Relaxed point defects in ZnInAsSe (R3m)

Each is one defect in a periodic cell, named by the atoms that it adds and removes. Nearby atoms may have rearranged, and its site needn't be the most stable one. Unless it was free, the lattice is the bulk crystal's, which may come from another functional.

Zn in place of one As atom (As11In12Se12Zn13, charge -1), loosely relaxed in r2SCAN+rVV10:
48
Lattice="-8.346 2.4093 -6.7598 -2.0865 -8.4325 -6.7598 -10.4325 1.2046 6.7598" pbc="T T T"
Zn -10.105 -5.831 -11.58
In -10.808 -3.82 -10.118
Se -4.196 -7.188 -7.627
Se -14.651 -3.618 -7.569
Se -6.265 -3.62 -7.61
Se -8.318 -0.036 -7.627
Se -10.453 -3.527 -7.464
Zn -16.76 -4.819 -6.785
Zn -8.348 -4.821 -6.826
Zn -12.541 -4.721 -6.695
Zn -10.399 -1.125 -6.645
As -16.996 -4.897 -4.357
As -8.434 -4.873 -4.425
As -18.996 -1.433 -4.356
As -14.634 -1.22 -4.356
As -12.618 -4.66 -4.292
As -4.284 -4.726 -4.347
As -6.236 -1.349 -4.346
As -10.333 -0.882 -4.221
As -12.186 2.33 -4.221
In -10.569 -6.1 -3.658
In -6.346 -6.052 -3.506
In -14.769 -5.914 -3.513
In -16.771 -2.459 -3.51
In -8.414 -2.476 -3.505
In -4.092 -2.362 -3.392
In -12.424 -2.228 -3.433
In -6.627 0.983 -3.36
In -14.402 1.2 -3.433
In -9.78 1.576 -3.116
Se -10.378 -5.99 -1.022
Se -12.52 -2.369 -0.776
Se -8.375 -2.44 -0.808
Se -14.575 1.184 -0.777
Se -4.163 -2.407 -0.745
Se -6.193 1.141 -0.706
Se -10.375 1.241 -0.555
Zn -10.467 -3.669 -0.024
Zn -14.609 -3.601 -0.007
Zn -6.281 -3.623 -0.027
Zn -16.682 -0.015 -0.005
Zn -8.272 -0.059 0.07
Zn -12.526 -0.002 0.073
Zn -4.088 -0.017 0.115
As -8.26 -0.163 2.472
As -12.434 0.048 2.48
In -10.421 -1.406 3.247
Zn -10.385 1.236 6.408

Zn in place of one As atom (As11In12Se12Zn13, charge -3), loosely relaxed in r2SCAN+rVV10:
48
Lattice="-8.346 2.4093 -6.7598 -2.0865 -8.4325 -6.7598 -10.4325 1.2046 6.7598" pbc="T T T"
Zn -11.453 -5.195 -11.621
In -9.929 -3.886 -9.972
Se -4.267 -7.277 -7.665
Se -14.547 -3.623 -7.568
Se -8.354 -0.044 -7.58
Se -6.215 -3.638 -7.536
Se -10.391 -3.558 -7.367
Zn -8.305 -4.902 -6.701
Zn -4.187 -4.946 -6.72
Zn -16.618 -4.795 -6.729
Zn -12.493 -4.819 -6.711
Zn -10.492 -1.122 -6.696
Zn -6.29 -1.248 -6.636
As -16.967 -4.915 -4.356
As -14.573 -1.232 -4.351
As -3.891 -5.12 -4.281
As -12.583 -4.868 -4.294
As -8.179 -4.758 -4.294
As -10.445 -1.168 -4.274
As -18.632 -1.092 -4.318
As -6.281 -0.808 -4.254
As -12.555 2.24 -4.344
In -7.221 1.763 -3.896
In -4.453 -2.586 -3.616
In -6.143 -6.169 -3.502
In -14.818 -6.055 -3.538
In -10.346 -5.905 -3.493
In -16.617 -2.517 -3.502
In -8.241 -2.285 -3.521
In -14.706 1.188 -3.452
In -12.496 -2.442 -3.43
In -10.218 1.284 -3.395
Se -10.328 -5.975 -0.859
Se -4.201 -2.414 -0.856
Se -6.313 1.243 -0.883
Se -12.522 -2.447 -0.771
Se -8.328 -2.373 -0.804
Se -14.625 1.188 -0.798
Se -10.475 1.196 -0.707
Zn -10.4 -3.609 0.025
Zn -6.236 -3.598 -0.023
Zn -12.55 -0.019 0.031
Zn -4.299 0.032 -0.031
Zn -8.294 0.064 0.004
Zn -18.52 3.496 0.124
As -12.676 -0.085 2.435
As -8.385 0.095 2.429
In -10.493 -1.094 3.301

Zn in place of one As atom (As11In12Se12Zn13, charge +2, atomic moments summing to 0.6 μB), relaxed in r2SCAN+rVV10:
48
Lattice="-8.346 2.4093 -6.7598 -2.0865 -8.4325 -6.7598 -10.4325 1.2046 6.7598" pbc="T T T"
In -10.437 -3.745 -10.174
Se -4.156 -7.224 -7.522
Se -10.435 -3.654 -7.539
Se -14.636 -3.649 -7.521
Se -6.271 -3.608 -7.521
Se -8.308 -0.03 -7.515
Zn -8.353 -4.874 -6.76
Zn -10.436 -1.22 -6.753
Zn -16.699 -4.839 -6.72
Zn -12.527 -4.819 -6.72
Zn -4.007 -7.213 -4.992
As -8.433 -4.881 -4.352
As -14.558 -1.198 -4.367
As -16.974 -4.804 -4.296
As -4.251 -4.771 -4.287
As -12.601 -4.713 -4.297
As -18.782 -1.336 -4.347
As -6.272 -1.183 -4.32
As -10.334 -1.069 -4.336
As -12.236 2.251 -4.273
In -14.77 -5.97 -3.622
In -10.558 -6.076 -3.503
In -8.336 -2.478 -3.473
In -6.389 -6.095 -3.416
In -16.626 -2.409 -3.407
In -12.428 -2.286 -3.403
In -4.136 -2.259 -3.425
In -14.526 1.168 -3.351
In -6.671 1.235 -3.41
In -9.691 1.321 -3.388
Se -10.43 -6.03 -0.808
Se -4.17 -2.469 -0.797
Se -12.483 -2.376 -0.758
Se -8.354 -2.431 -0.799
Se -10.331 1.238 -0.775
Se -14.535 1.191 -0.731
Se -6.239 1.166 -0.747
Zn -10.423 -3.606 -0.013
Zn -6.296 -3.64 -0.044
Zn -14.592 -3.452 0.027
Zn -4.234 -0.117 0.038
Zn -16.617 -0.017 0.039
Zn -12.422 0.02 -0.002
Zn -8.308 -0.031 0.042
As -12.404 0.004 2.433
As -8.271 -0.086 2.46
In -10.383 -1.325 3.329
Zn -10.396 1.178 6.156

Zn in place of one As atom (As11In12Se12Zn13, charge -2, atomic moments summing to 0.6 μB), loosely relaxed in r2SCAN+rVV10:
48
Lattice="-8.346 2.4093 -6.7598 -2.0865 -8.4325 -6.7598 -10.4325 1.2046 6.7598" pbc="T T T"
Zn -11.553 -5.177 -11.713
In -10.139 -3.89 -9.952
Se -4.266 -7.228 -7.692
Se -14.588 -3.615 -7.56
Se -8.332 -0.066 -7.593
Se -6.235 -3.633 -7.527
Se -10.413 -3.566 -7.349
Zn -16.677 -4.781 -6.759
Zn -8.309 -4.929 -6.709
Zn -4.183 -4.897 -6.738
Zn -12.526 -4.797 -6.709
Zn -10.472 -1.115 -6.714
Zn -6.265 -1.256 -6.642
As -17.023 -4.818 -4.373
As -3.974 -4.998 -4.285
As -12.645 -4.849 -4.3
As -8.267 -4.801 -4.302
As -18.747 -1.176 -4.328
As -14.569 -1.215 -4.347
As -10.414 -1.192 -4.288
As -6.262 -0.862 -4.257
As -12.333 2.297 -4.343
In -7.211 1.72 -3.906
In -14.892 -6.033 -3.559
In -4.355 -2.492 -3.568
In -6.188 -6.095 -3.486
In -10.443 -5.969 -3.513
In -16.66 -2.433 -3.469
In -8.223 -2.343 -3.517
In -12.493 -2.436 -3.425
In -14.519 1.2 -3.427
In -10.083 1.187 -3.291
Se -10.401 -6.004 -0.872
Se -6.282 1.22 -0.891
Se -12.514 -2.428 -0.774
Se -8.34 -2.399 -0.805
Se -4.195 -2.406 -0.83
Se -14.589 1.201 -0.782
Se -10.428 1.195 -0.652
Zn -10.415 -3.631 0.004
Zn -6.251 -3.598 -0.022
Zn -12.535 -0.019 0.041
Zn -8.241 0.028 0.021
Zn -4.247 0.045 -0.045
Zn -18.585 3.464 0.079
As -12.586 -0.059 2.446
As -8.266 0.012 2.442
In -10.418 -1.159 3.281

Zn in place of one In atom (As12In11Se12Zn13, charge -1), relaxed in r2SCAN+rVV10:
48
Lattice="-8.346 2.4093 -6.7598 -2.0865 -8.4325 -6.7598 -10.4325 1.2046 6.7598" pbc="T T T"
As -10.419 -6.018 -11.113
In -10.429 -3.605 -10.198
Se -4.163 -7.232 -7.562
Se -8.342 0.004 -7.563
Se -14.59 -3.629 -7.533
Se -10.429 -3.617 -7.542
Se -6.271 -3.624 -7.538
Zn -16.727 -4.794 -6.782
Zn -10.428 -1.203 -6.762
Zn -12.51 -4.836 -6.688
Zn -8.353 -4.828 -6.682
Zn -14.626 -1.222 -6.744
As -16.671 -4.835 -4.351
As -18.777 -1.187 -4.354
As -12.36 -4.916 -4.28
As -8.472 -4.899 -4.271
As -4.188 -4.83 -4.339
As -14.602 -1.206 -4.322
As -10.429 -1.213 -4.339
As -6.274 -1.217 -4.337
As -12.518 2.407 -4.335
In -14.538 -6.005 -3.481
In -6.307 -6.007 -3.451
In -12.516 -2.476 -3.481
In -8.35 -2.471 -3.454
In -16.702 -2.42 -3.451
In -4.171 -2.411 -3.45
In -14.661 1.236 -3.48
In -10.427 1.2 -3.45
Zn -10.411 -6.015 -3.361
In -6.248 1.199 -3.437
Se -10.426 -6.021 -0.876
Se -12.518 -2.418 -0.801
Se -8.344 -2.399 -0.775
Se -4.181 -2.415 -0.787
Se -14.612 1.209 -0.801
Se -10.431 1.199 -0.794
Se -6.254 1.201 -0.783
Zn -12.473 -7.207 -0.029
Zn -10.432 -3.658 -0.026
Zn -14.602 -3.619 -0.006
Zn -16.691 0.002 -0.004
Zn -12.53 -0.005 -0.019
Zn -4.165 0 0.002
Zn -8.35 0 0.069
As -12.521 -0.004 2.407
As -8.35 0.178 2.477
In -10.383 -1.164 3.277

In in place of one Se atom (As12In13Se11Zn12, charge +1), loosely relaxed in r2SCAN+rVV10:
48
Lattice="-8.346 2.4093 -6.7598 -2.0865 -8.4325 -6.7598 -10.4325 1.2046 6.7598" pbc="T T T"
As -10.417 -5.986 -11.084
In -10.426 -3.547 -10.143
Se -4.357 -7.175 -7.681
Se -6.293 -3.652 -7.562
Se -14.452 -3.682 -7.501
Se -10.396 -3.623 -7.502
Se -8.382 -0.003 -7.508
Zn -16.684 -4.839 -7.219
Zn -4.208 -4.818 -6.762
Zn -14.582 -1.285 -6.751
Zn -8.351 -4.854 -6.69
Zn -10.474 -1.233 -6.736
Zn -12.362 -4.89 -6.553
As -16.775 -4.748 -4.641
As -4.138 -4.804 -4.359
As -6.27 -1.257 -4.359
As -14.529 -1.323 -4.345
As -10.423 -1.201 -4.321
As -12.529 2.432 -4.348
As -8.354 -4.872 -4.248
As -18.755 -1.067 -4.198
As -12.155 -5.066 -4.083
In -14.557 -5.917 -3.667
In -12.444 -2.576 -3.48
In -16.67 -2.422 -3.469
In -14.584 1.092 -3.51
In -6.201 1.157 -3.526
In -6.19 -5.997 -3.412
In -8.358 -2.44 -3.421
In -4.162 -2.401 -3.433
In -10.488 1.195 -3.408
In -9.939 -6.34 -2.745
Se -6.273 1.235 -0.86
Se -4.188 -2.421 -0.782
Se -12.593 -2.347 -0.809
Se -14.602 1.123 -0.845
Se -10.429 1.212 -0.762
Se -8.316 -2.378 -0.746
Zn -16.669 -0.042 -0.014
Zn -12.538 0.01 -0.023
Zn -4.271 -0.007 -0.007
Zn -8.326 0.071 -0.016
Zn -0.67 -0.231 0.132
In -10.792 -5.759 0.205
Zn -10.494 -3.03 0.19
As -12.543 0.036 2.392
As -8.266 0.054 2.422
In -10.401 -1.008 3.362

In in place of one Se atom (As12In13Se11Zn12, charge -1), loosely relaxed in r2SCAN+rVV10:
48
Lattice="-8.346 2.4093 -6.7598 -2.0865 -8.4325 -6.7598 -10.4325 1.2046 6.7598" pbc="T T T"
As -10.538 -6.084 -10.872
In -10.357 -3.606 -10.205
Se -6.274 -3.624 -7.59
Se -4.27 -7.248 -7.493
Se -14.516 -3.651 -7.522
Se -10.428 -3.626 -7.521
Se -8.411 -0.072 -7.491
Zn -16.677 -4.958 -7.043
Zn -8.356 -4.826 -6.804
Zn -4.216 -4.842 -6.758
Zn -10.452 -1.245 -6.719
Zn -6.303 -1.236 -6.749
Zn -12.464 -4.848 -6.642
Zn -8.563 2.289 -6.533
As -16.652 -4.799 -4.461
As -18.751 -1.181 -4.464
As -8.148 -4.701 -4.403
As -14.595 -1.201 -4.381
As -4.099 -4.804 -4.334
As -10.453 -1.207 -4.286
As -6.219 -1.146 -4.327
As -12.527 2.398 -4.285
As -12.36 -4.899 -4.207
In -12.548 -2.452 -3.45
In -16.688 -2.399 -3.497
In -14.646 1.198 -3.453
In -14.573 -5.985 -3.418
In -6.156 -6.021 -3.418
In -4.169 -2.402 -3.41
In -8.303 -2.318 -3.405
In -6.211 1.27 -3.447
In -10.523 1.151 -3.243
In -10.064 -5.824 -3.141
Se -4.184 -2.422 -0.755
Se -12.637 -2.324 -0.794
Se -8.331 -2.318 -0.753
Se -14.6 1.062 -0.795
Se -6.261 1.208 -0.759
Se -10.484 1.173 -0.613
In -10.621 -6.134 -0.447
Zn -10.548 -3.539 -0.299
Zn -6.283 -3.633 -0.037
Zn -4.212 -0.01 0.043
Zn -12.595 -0.033 0.086
Zn -8.339 0.059 0.117
As -12.511 0.011 2.498
As -8.335 0.165 2.552
In -10.391 -1.196 3.341

In in place of one Se atom (As12In13Se11Zn12, charge -3), loosely relaxed in r2SCAN+rVV10:
48
Lattice="-8.346 2.4093 -6.7598 -2.0865 -8.4325 -6.7598 -10.4325 1.2046 6.7598" pbc="T T T"
As -10.512 -6.072 -11.021
In -10.376 -3.616 -10.255
Se -10.417 -3.656 -7.573
Se -14.505 -3.585 -7.573
Se -6.209 -3.582 -7.586
Se -4.286 -7.248 -7.402
Se -8.424 -0.091 -7.408
Zn -12.519 -4.821 -6.766
Zn -8.279 -4.779 -6.817
Zn -16.635 -4.748 -6.783
Zn -4.159 -4.808 -6.741
Zn -10.463 -1.297 -6.697
Zn -14.595 -1.202 -6.741
Zn -8.411 2.367 -6.732
As -12.472 -4.873 -4.371
As -8.375 -4.838 -4.425
As -16.576 -4.865 -4.307
As -4.159 -4.805 -4.317
As -14.585 -1.19 -4.319
As -10.46 -1.232 -4.27
As -6.243 -1.197 -4.319
As -18.76 -1.091 -4.326
As -12.552 2.392 -4.27
In -6.291 -5.991 -3.466
In -8.328 -2.458 -3.463
In -16.707 -2.418 -3.514
In -6.232 1.255 -3.489
In -12.543 -2.495 -3.402
In -4.149 -2.392 -3.402
In -14.693 1.231 -3.402
In -14.531 -6.011 -3.295
In -10.476 1.173 -3.315
In -10.398 -5.999 -3.182
Se -8.263 -2.331 -0.811
Se -6.283 1.239 -0.81
Se -12.521 -2.406 -0.749
Se -4.162 -2.406 -0.738
Se -14.605 1.206 -0.747
Se -10.5 1.168 -0.682
In -10.481 -6.053 -0.507
Zn -10.339 -3.596 -0.051
Zn -12.616 -0.055 0.048
Zn -16.679 0.013 0.017
Zn -8.347 0.009 -0.007
Zn -4.264 0.016 0.063
As -8.372 0.07 2.387
As -12.489 0.013 2.492
In -10.381 -1.161 3.457

In in place of one Se atom (As12In13Se11Zn12, charge +2, atomic moments summing to 0.5 μB), loosely relaxed in r2SCAN+rVV10:
48
Lattice="-8.346 2.4093 -6.7598 -2.0865 -8.4325 -6.7598 -10.4325 1.2046 6.7598" pbc="T T T"
As -10.305 -5.933 -11.224
In -10.456 -3.544 -10.183
Se -4.312 -7.194 -7.621
Se -8.392 -0.108 -7.566
Se -14.509 -3.648 -7.488
Se -10.41 -3.649 -7.535
Se -6.306 -3.648 -7.509
Zn -16.416 -5.041 -6.822
Zn -10.497 -1.274 -6.752
Zn -12.409 -4.866 -6.673
Zn -8.378 -4.848 -6.672
Zn -4.203 -4.8 -6.742
Zn -14.617 -1.221 -6.74
Zn -6.258 -1.247 -6.737
Zn -8.988 2.065 -6.709
As -16.74 -4.76 -4.403
As -12.483 2.438 -4.352
As -4.186 -4.794 -4.337
As -18.761 -1.177 -4.296
As -14.582 -1.222 -4.334
As -10.394 -1.185 -4.34
As -6.249 -1.243 -4.332
As -12.384 -4.846 -4.215
As -8.361 -4.833 -4.211
In -14.57 -5.99 -3.544
In -6.23 1.145 -3.452
In -14.549 1.183 -3.458
In -10.395 1.23 -3.484
In -6.234 -6.017 -3.395
In -16.661 -2.372 -3.389
In -12.484 -2.393 -3.441
In -8.34 -2.401 -3.389
In -4.138 -2.391 -3.423
In -10.347 -6.077 -3.123
Se -4.197 -2.424 -0.775
Se -12.588 -2.347 -0.789
Se -14.588 1.101 -0.804
Se -10.387 1.231 -0.814
Se -6.285 1.233 -0.799
Se -8.338 -2.353 -0.727
In -10.492 -5.991 0.046
Zn -12.477 0.021 -0.035
Zn -4.266 -0.016 -0.007
Zn -8.337 0.079 0.037
Zn -10.497 -3.235 0.056
As -12.507 0.02 2.38
As -8.284 0.049 2.482
In -10.402 -1.127 3.294

In in place of one Se atom (As12In13Se11Zn12, charge -2, atomic moments summing to 0.6 μB), relaxed in r2SCAN+rVV10:
48
Lattice="-8.346 2.4093 -6.7598 -2.0865 -8.4325 -6.7598 -10.4325 1.2046 6.7598" pbc="T T T"
As -10.537 -6.086 -10.947
In -10.365 -3.613 -10.241
Se -10.42 -3.647 -7.555
Se -6.237 -3.6 -7.599
Se -4.277 -7.253 -7.456
Se -14.514 -3.616 -7.537
Se -8.422 -0.082 -7.459
Zn -16.649 -4.86 -6.911
Zn -8.304 -4.796 -6.812
Zn -4.185 -4.826 -6.752
Zn -14.609 -1.207 -6.752
Zn -12.493 -4.829 -6.695
Zn -10.461 -1.277 -6.71
Zn -6.275 -1.209 -6.749
Zn -8.487 2.319 -6.627
As -16.608 -4.838 -4.397
As -8.255 -4.768 -4.409
As -18.753 -1.127 -4.401
As -12.4 -4.902 -4.28
As -4.132 -4.811 -4.329
As -14.587 -1.196 -4.339
As -10.459 -1.226 -4.282
As -6.233 -1.174 -4.327
As -12.55 2.394 -4.281
In -16.698 -2.414 -3.519
In -6.224 1.263 -3.479
In -14.553 -6.005 -3.359
In -6.222 -6.012 -3.435
In -12.546 -2.485 -3.428
In -8.315 -2.385 -3.433
In -4.163 -2.404 -3.407
In -14.684 1.217 -3.431
In -10.515 1.155 -3.281
In -10.2 -5.895 -3.142
Se -12.578 -2.367 -0.773
Se -8.298 -2.323 -0.775
Se -14.605 1.137 -0.776
Se -6.275 1.231 -0.795
Se -4.176 -2.413 -0.747
Se -10.491 1.171 -0.655
In -10.555 -6.085 -0.451
Zn -10.444 -3.547 -0.157
Zn -12.599 -0.041 0.066
Zn -8.34 0.035 0.061
Zn -4.245 0.007 0.051
As -12.506 0.004 2.491
As -8.358 0.141 2.476
In -10.386 -1.174 3.397

In in place of one As atom (As11In13Se12Zn12, charge -2), loosely relaxed in r2SCAN+rVV10:
48
Lattice="-8.346 2.4093 -6.7598 -2.0865 -8.4325 -6.7598 -10.4325 1.2046 6.7598" pbc="T T T"
In -10.544 -6.077 -11.345
In -10.263 -3.739 -10.093
Se -4.246 -7.221 -7.662
Se -8.377 -0.061 -7.654
Se -14.579 -3.621 -7.563
Se -6.226 -3.595 -7.561
Se -10.405 -3.579 -7.427
Zn -16.7 -4.803 -6.785
Zn -4.178 -4.863 -6.722
Zn -12.509 -4.811 -6.742
Zn -8.301 -4.792 -6.716
Zn -10.46 -1.169 -6.712
Zn -6.302 -1.188 -6.72
As -16.654 -4.798 -4.378
As -18.737 -1.173 -4.375
As -14.579 -1.194 -4.357
As -12.491 -4.89 -4.334
As -4.019 -4.906 -4.306
As -8.169 -4.719 -4.318
As -10.52 -1.212 -4.292
As -6.258 -1.023 -4.305
As -12.559 2.33 -4.29
In -14.628 -6.074 -3.53
In -6.139 -6.084 -3.484
In -10.276 -5.937 -3.543
In -12.55 -2.49 -3.45
In -4.345 -2.507 -3.503
In -16.658 -2.39 -3.488
In -8.333 -2.28 -3.485
In -14.682 1.21 -3.452
In -10.447 1.186 -3.285
In -6.296 1.418 -3.332
Se -10.37 -5.988 -0.918
Se -12.527 -2.439 -0.794
Se -8.339 -2.38 -0.803
Se -4.196 -2.419 -0.81
Se -14.636 1.207 -0.796
Se -6.214 1.214 -0.668
Se -10.495 1.168 -0.641
Zn -10.418 -3.631 -0.022
Zn -6.261 -3.612 -0.017
Zn -12.589 -0.042 0.03
Zn -8.335 0.009 0.017
Zn -4.152 -0.036 0.05
As -12.64 -0.072 2.431
As -8.385 0.055 2.426
In -10.483 -1.19 3.238
Zn -10.425 1.216 6.485

In in place of one As atom (As11In13Se12Zn12, charge -1, atomic moments summing to 0.6 μB), loosely relaxed in r2SCAN+rVV10:
48
Lattice="-8.346 2.4093 -6.7598 -2.0865 -8.4325 -6.7598 -10.4325 1.2046 6.7598" pbc="T T T"
In -10.409 -5.999 -11.422
In -10.541 -3.679 -10.068
Se -4.222 -7.186 -7.672
Se -8.335 -0.069 -7.67
Se -14.617 -3.612 -7.557
Se -6.239 -3.604 -7.581
Se -10.423 -3.546 -7.427
Zn -16.738 -4.805 -6.797
Zn -8.306 -4.799 -6.78
Zn -4.169 -4.826 -6.758
Zn -6.267 -1.202 -6.754
Zn -12.526 -4.751 -6.72
Zn -10.41 -1.127 -6.704
As -16.812 -4.838 -4.38
As -8.313 -4.804 -4.377
As -18.854 -1.299 -4.378
As -12.549 -4.762 -4.32
As -4.168 -4.786 -4.335
As -14.607 -1.206 -4.344
As -6.233 -1.211 -4.333
As -10.413 -1.094 -4.275
As -12.407 2.365 -4.275
In -10.429 -6.018 -3.596
In -14.686 -5.978 -3.548
In -6.246 -6.028 -3.476
In -16.714 -2.424 -3.49
In -8.339 -2.402 -3.475
In -12.489 -2.358 -3.436
In -4.184 -2.412 -3.426
In -14.544 1.206 -3.438
In -6.379 1.152 -3.31
In -10.301 1.274 -3.16
Se -10.398 -6.002 -0.969
Se -12.516 -2.399 -0.784
Se -8.349 -2.422 -0.797
Se -4.171 -2.406 -0.764
Se -14.603 1.203 -0.788
Se -6.196 1.176 -0.668
Se -10.432 1.204 -0.561
Zn -10.444 -3.659 -0.034
Zn -6.264 -3.618 -0.004
Zn -8.288 -0.043 0.043
Zn -12.574 -0.024 0.053
Zn -4.094 -0.018 0.056
As -8.311 -0.05 2.443
As -12.52 -0.002 2.453
In -10.431 -1.299 3.213
Zn -10.435 1.199 6.39

In in place of one Zn atom (As24In25Se24Zn23, charge +1), relaxed in r2SCAN+rVV10:
96
Lattice="12.519 7.2278 0 12.519 -7.2278 0 -4.173 4.8185 -13.5197" pbc="T T T"
In 8.346 -2.408 -13.462
Zn 6.252 1.266 -13.518
Zn 0.061 4.797 -13.516
Zn 16.63 4.799 -13.512
Zn 6.21 8.4 -13.516
Zn 10.484 8.401 -13.517
As 2.084 1.205 -11.108
As 6.245 1.211 -11.106
As 10.439 1.206 -11.109
As 14.602 1.203 -11.108
As 0.009 4.827 -11.105
As 4.172 4.823 -11.11
As 8.344 4.817 -11.107
As 12.518 4.815 -11.111
As 16.682 4.827 -11.102
As 6.259 8.423 -11.105
As 10.427 8.422 -11.106
As 8.342 -2.409 -10.89
In 4.168 0.004 -10.192
In 12.522 0.003 -10.194
In 8.344 0.083 -10.164
In -2.014 3.575 -10.17
In 2.101 3.609 -10.201
In 6.259 3.629 -10.196
In 10.434 3.622 -10.201
In 14.596 3.605 -10.196
In 18.708 3.573 -10.16
In 4.161 7.223 -10.193
In 8.346 7.219 -10.194
In 12.53 7.218 -10.203
Se 12.52 -0.004 -7.551
Se 2.086 3.612 -7.553
Se 6.267 3.619 -7.55
Se 10.436 3.617 -7.553
Se 12.523 7.231 -7.551
Se 10.435 -3.615 -7.534
Se 4.173 0.004 -7.546
Se 8.348 0.01 -7.53
Se 16.692 -0.003 -7.547
Se 14.604 3.61 -7.548
Se 18.772 3.612 -7.527
Se 8.351 7.23 -7.547
Zn 6.258 -1.198 -6.763
Zn 10.437 -1.2 -6.763
Zn 14.606 -1.208 -6.769
Zn 0.005 2.411 -6.766
Zn 4.179 2.419 -6.777
Zn 8.352 2.423 -6.759
Zn 12.517 2.403 -6.774
Zn 16.684 2.4 -6.759
Zn 20.863 2.406 -6.761
Zn 6.264 6.027 -6.766
Zn 10.437 6.025 -6.771
Zn 14.607 6.021 -6.775
As 14.607 -1.202 -4.352
As 4.193 2.422 -4.359
As 12.517 2.385 -4.356
As 14.62 6.015 -4.353
As 12.52 -4.803 -4.345
As 6.264 -1.2 -4.348
As 10.428 -1.201 -4.348
As 18.777 -1.201 -4.349
As 8.347 2.415 -4.344
As 16.689 2.405 -4.344
As 20.844 2.42 -4.345
As 10.421 6.017 -4.348
In 12.521 -2.39 -3.453
In 16.694 -2.401 -3.452
In 2.103 1.21 -3.519
In 6.269 1.205 -3.451
In 22.945 1.21 -3.513
In 12.523 4.805 -3.519
In 16.71 4.81 -3.455
In 8.349 -2.401 -3.445
In 10.427 1.204 -3.446
In 14.611 1.2 -3.446
In 18.773 1.199 -3.443
In 8.336 4.817 -3.448
Se 8.333 -2.398 -0.792
Se 12.517 -2.4 -0.799
Se 16.704 -2.408 -0.797
Se 6.272 1.21 -0.797
Se 10.435 1.193 -0.793
Se 14.609 1.193 -0.794
Se 18.763 1.215 -0.789
Se 2.174 1.256 -0.83
Se 22.867 1.257 -0.827
Se 12.521 4.722 -0.831
Se 8.34 4.82 -0.794
Se 16.696 4.82 -0.801
Zn 6.256 -3.607 -0.003
Zn 14.608 -3.556 -0.002
Zn 8.348 0.005 -0.005
Zn 12.524 0.004 -0.003
Zn 16.691 -0.006 -0.007
Zn 6.261 3.61 -0.005

Se in place of one As atom (As23In24Se25Zn24, charge +1), relaxed in r2SCAN+rVV10:
96
Lattice="12.519 7.2278 0 12.519 -7.2278 0 -4.173 4.8185 -13.5197" pbc="T T T"
Se 8.346 -2.414 -11.086
As 2.07 1.21 -11.111
As 6.231 1.193 -11.119
As 10.458 1.19 -11.117
As 14.617 1.211 -11.11
As 0.005 4.845 -11.117
As 4.171 4.822 -11.11
As 8.345 4.796 -11.111
As 12.52 4.813 -11.11
As 16.69 4.844 -11.12
As 6.286 8.414 -11.12
As 10.41 8.413 -11.12
In 4.144 0.014 -10.172
In 12.549 0.014 -10.167
In 8.344 0.109 -10.169
In -1.988 3.555 -10.168
In 2.092 3.615 -10.191
In 6.255 3.613 -10.191
In 10.44 3.608 -10.191
In 14.61 3.615 -10.193
In 18.685 3.556 -10.169
In 4.179 7.228 -10.193
In 8.351 7.188 -10.172
In 12.52 7.219 -10.194
Se 10.423 -3.613 -7.541
Se 4.168 -0.001 -7.535
Se 8.344 -0.017 -7.546
Se 12.525 0.011 -7.53
Se 16.699 0.004 -7.547
Se 2.083 3.618 -7.543
Se 6.253 3.603 -7.545
Se 10.429 3.606 -7.543
Se 14.61 3.62 -7.547
Se 18.796 3.616 -7.544
Se 8.343 7.215 -7.536
Se 12.511 7.224 -7.548
Zn 6.249 -1.203 -6.751
Zn 10.444 -1.199 -6.753
Zn 14.612 -1.2 -6.757
Zn 0.005 2.401 -6.756
Zn 8.34 2.406 -6.756
Zn 12.523 2.422 -6.751
Zn 16.691 2.412 -6.759
Zn 6.253 6.012 -6.756
Zn 10.431 6.015 -6.754
Zn 14.599 6.024 -6.755
Zn 4.166 2.408 -6.749
Zn 20.867 2.388 -6.746
As 12.515 -4.815 -4.337
As 6.257 -1.205 -4.337
As 10.428 -1.207 -4.339
As 14.609 -1.205 -4.341
As 18.774 -1.208 -4.339
As 4.168 2.409 -4.33
As 8.343 2.401 -4.34
As 12.521 2.412 -4.332
As 16.694 2.411 -4.342
As 20.861 2.408 -4.329
As 10.428 6.017 -4.336
As 14.604 6.022 -4.337
In 12.524 -2.405 -3.451
In 14.61 1.201 -3.45
In 22.956 1.198 -3.452
In 8.342 4.813 -3.453
In 8.344 -2.408 -3.444
In 16.693 -2.41 -3.441
In 2.084 1.201 -3.449
In 6.258 1.204 -3.442
In 10.436 1.203 -3.449
In 18.775 1.198 -3.445
In 12.52 4.821 -3.447
In 16.692 4.816 -3.447
Se 8.35 -2.413 -0.789
Se 12.518 -2.405 -0.796
Se 16.688 -2.411 -0.787
Se 2.076 1.2 -0.777
Se 6.257 1.204 -0.787
Se 10.431 1.205 -0.794
Se 14.604 1.204 -0.794
Se 18.781 1.199 -0.79
Se 22.953 1.201 -0.78
Se 8.341 4.813 -0.797
Se 12.518 4.819 -0.775
Se 16.697 4.813 -0.792
Zn 12.513 7.225 -0.088
Zn 10.439 -3.609 -0.021
Zn 14.599 -3.606 -0.018
Zn 4.176 -0.007 -0.019
Zn 8.345 -0.001 -0.011
Zn 12.516 0.002 -0.012
Zn 16.69 -0.001 -0.011
Zn 20.861 -0.011 -0.022
Zn 6.255 3.615 -0.009
Zn 10.422 3.61 -0.022
Zn 14.613 3.609 -0.022
Zn 18.783 3.608 -0.011
